Relaxed structures: R-3m KTbS2(10-14) on F-43m SiGe(110)

2 cells of KTbS2(10-14) on 3 of SiGe(110), with [1-210] along [1-10]; the film is strained by −3.2% and −4.0% in the plane and +1.5% along its normal. The learned potential PET-MAD placed the film on the substrate, for up to three pairs of terminations. DFT then relaxed up to 6 Å on each side of the interface, with the rest of the substrate held and the rest of the film rigid, and the same atoms of each slab alone.

The interface (36 Ge, 6 H, 14 K, 28 S, 36 Si and 14 Tb atoms), relaxed in r2SCAN+rVV10:
134
Lattice="3.9106 0 0 0 16.5915 0 0 0 57.6" pbc="T T F"
H 0.014 0.519 6.883
H 1.962 3.64 6.853
H 0.014 6.05 6.883
H 1.962 9.171 6.853
H 0.014 11.581 6.883
H 1.962 14.701 6.853
Si 0.007 1.399 8.09
Ge 1.963 2.748 8.105
Si 0.007 6.929 8.09
Ge 1.963 8.278 8.105
Si 0.007 12.46 8.09
Ge 1.963 13.809 8.105
Ge 0.007 0.002 10.025
Si 1.961 4.153 10.024
Ge 0.007 5.533 10.025
Si 1.961 9.684 10.024
Ge 0.007 11.063 10.025
Si 1.961 15.214 10.024
Si 0.003 1.384 11.978
Ge 1.959 2.767 11.98
Si 0.003 6.914 11.978
Ge 1.959 8.297 11.98
Si 0.003 12.445 11.978
Ge 1.959 13.828 11.98
Ge 0 0 13.934
Si 1.955 4.148 13.934
Ge 0 5.53 13.934
Si 1.955 9.678 13.934
Ge 0 11.061 13.934
Si 1.955 15.209 13.934
Si 0 1.383 15.889
Ge 1.955 2.765 15.889
Si 0 6.913 15.889
Ge 1.955 8.296 15.889
Si 0 12.444 15.889
Ge 1.955 13.826 15.889
Ge 0 0 17.844
Si 1.955 4.148 17.844
Ge 0 5.53 17.844
Si 1.955 9.678 17.844
Ge 0 11.061 17.844
Si 1.955 15.209 17.844
Si 0 1.383 19.799
Ge 1.955 2.765 19.799
Si 0 6.913 19.799
Ge 1.955 8.296 19.799
Si 0 12.444 19.799
Ge 1.955 13.826 19.799
Ge 0 0 21.755
Si 1.955 4.148 21.755
Ge 0 5.53 21.755
Si 1.955 9.678 21.755
Ge 0 11.061 21.755
Si 1.955 15.209 21.755
Si 0 1.383 23.71
Ge 1.955 2.765 23.71
Si 0 6.913 23.71
Ge 1.955 8.296 23.71
Si 0 12.444 23.71
Ge 1.955 13.826 23.71
Ge 3.91 0.026 25.634
Ge 3.91 10.951 25.6
Si 1.955 15.277 25.582
Si 1.957 4.187 25.697
Ge 0.001 5.606 25.738
Si 1.955 9.582 25.773
Si 3.91 12.442 27.405
Ge 1.955 13.744 27.403
Si 0.001 1.356 27.592
Ge 1.956 2.711 27.601
Si 0 6.903 27.823
Ge 1.956 8.349 27.953
Si 1.956 15.454 28.949
Ge 0.001 0.021 29.594
Si 1.953 4.023 29.574
Ge 3.908 11.642 29.589
Ge 3.909 5.443 29.711
Si 1.953 10.283 29.705
S 1.951 2.733 31.43
K 3.906 8.046 31.608
S 1.951 10.298 32.07
Tb 3.906 4.418 32.43
Tb 3.905 12.309 32.471
K 3.902 0.093 32.691
S 1.95 14.142 32.793
S 1.951 6.163 33.008
S 3.904 3.726 35.125
S 3.904 12.022 35.231
K 1.949 9.631 35.271
Tb 1.949 5.638 35.616
Tb 1.949 13.893 35.56
K 1.949 1.517 35.751
S 3.904 15.786 35.8
S 3.904 7.454 35.901
S 1.949 5.518 38.385
S 1.949 13.814 38.385
K 3.904 3.22 38.589
Tb 3.903 7.368 38.589
K 3.904 11.516 38.589
Tb 3.903 15.664 38.589
S 1.947 0.924 38.797
S 1.947 9.22 38.797
S 3.904 7.329 41.374
S 3.904 15.625 41.374
Tb 1.948 0.884 41.578
K 1.948 5.032 41.578
Tb 1.948 9.179 41.578
K 1.948 13.327 41.578
S 3.902 2.735 41.786
S 3.902 11.031 41.786
S 1.949 0.845 44.363
S 1.949 9.141 44.363
Tb 3.903 2.695 44.567
K 3.904 6.843 44.567
Tb 3.903 10.991 44.567
K 3.904 15.139 44.567
S 1.947 4.547 44.775
S 1.947 12.842 44.775
S 3.904 2.651 47.346
S 3.904 10.947 47.346
K 1.95 0.391 47.576
Tb 1.948 4.477 47.554
K 1.95 8.687 47.576
Tb 1.948 12.773 47.554
S 3.903 6.374 47.654
S 3.903 14.669 47.654
S 1.95 4.543 50.32
Tb 3.903 6.444 50.31
S 1.95 12.839 50.32
Tb 3.903 14.74 50.31
S 1.949 8.17 50.748
S 1.949 16.466 50.748
K 3.908 2.221 50.787
K 3.908 10.517 50.787

The strained slab of R-3m KTbS2(10-14) alone (14 K, 28 S and 14 Tb atoms), relaxed in r2SCAN+rVV10:
56
Lattice="3.9106 0 0 0 16.5915 0 0 0 32" pbc="T T F"
S 1.944 1.882 6.816
K 3.9 7.835 6.776
S 1.944 10.177 6.815
K 3.9 16.132 6.79
Tb 3.899 3.62 7.265
S 1.944 5.525 7.254
Tb 3.899 11.914 7.265
S 1.944 13.819 7.254
S 3.899 3.676 9.914
S 3.899 11.971 9.914
K 1.944 1.372 10.011
Tb 1.944 5.585 10.027
K 1.944 9.667 10.011
Tb 1.944 13.879 10.027
S 3.899 7.416 10.228
S 3.899 15.711 10.227
S 1.944 5.507 12.812
S 1.944 13.803 12.812
K 3.899 3.21 13.016
Tb 3.898 7.357 13.016
K 3.899 11.505 13.016
Tb 3.898 15.653 13.016
S 1.942 0.913 13.224
S 1.942 9.209 13.224
S 3.899 7.319 15.801
S 3.899 15.614 15.801
Tb 1.943 0.873 16.005
K 1.943 5.021 16.005
Tb 1.943 9.169 16.005
K 1.943 13.317 16.005
S 3.898 2.724 16.213
S 3.898 11.02 16.213
S 1.944 0.834 18.79
S 1.944 9.13 18.79
Tb 3.898 2.684 18.994
K 3.899 6.832 18.994
Tb 3.898 10.98 18.994
K 3.899 15.128 18.994
S 1.942 4.536 19.202
S 1.942 12.831 19.202
S 3.899 2.64 21.773
S 3.899 10.936 21.773
K 1.945 0.38 22.003
Tb 1.943 4.467 21.981
K 1.945 8.676 22.003
Tb 1.943 12.762 21.981
S 3.898 6.363 22.081
S 3.898 14.659 22.081
S 1.945 4.532 24.747
Tb 3.899 6.434 24.737
S 1.945 12.828 24.747
Tb 3.899 14.729 24.737
K 3.903 2.21 25.213
S 1.944 8.16 25.175
K 3.903 10.506 25.213
S 1.944 16.455 25.175
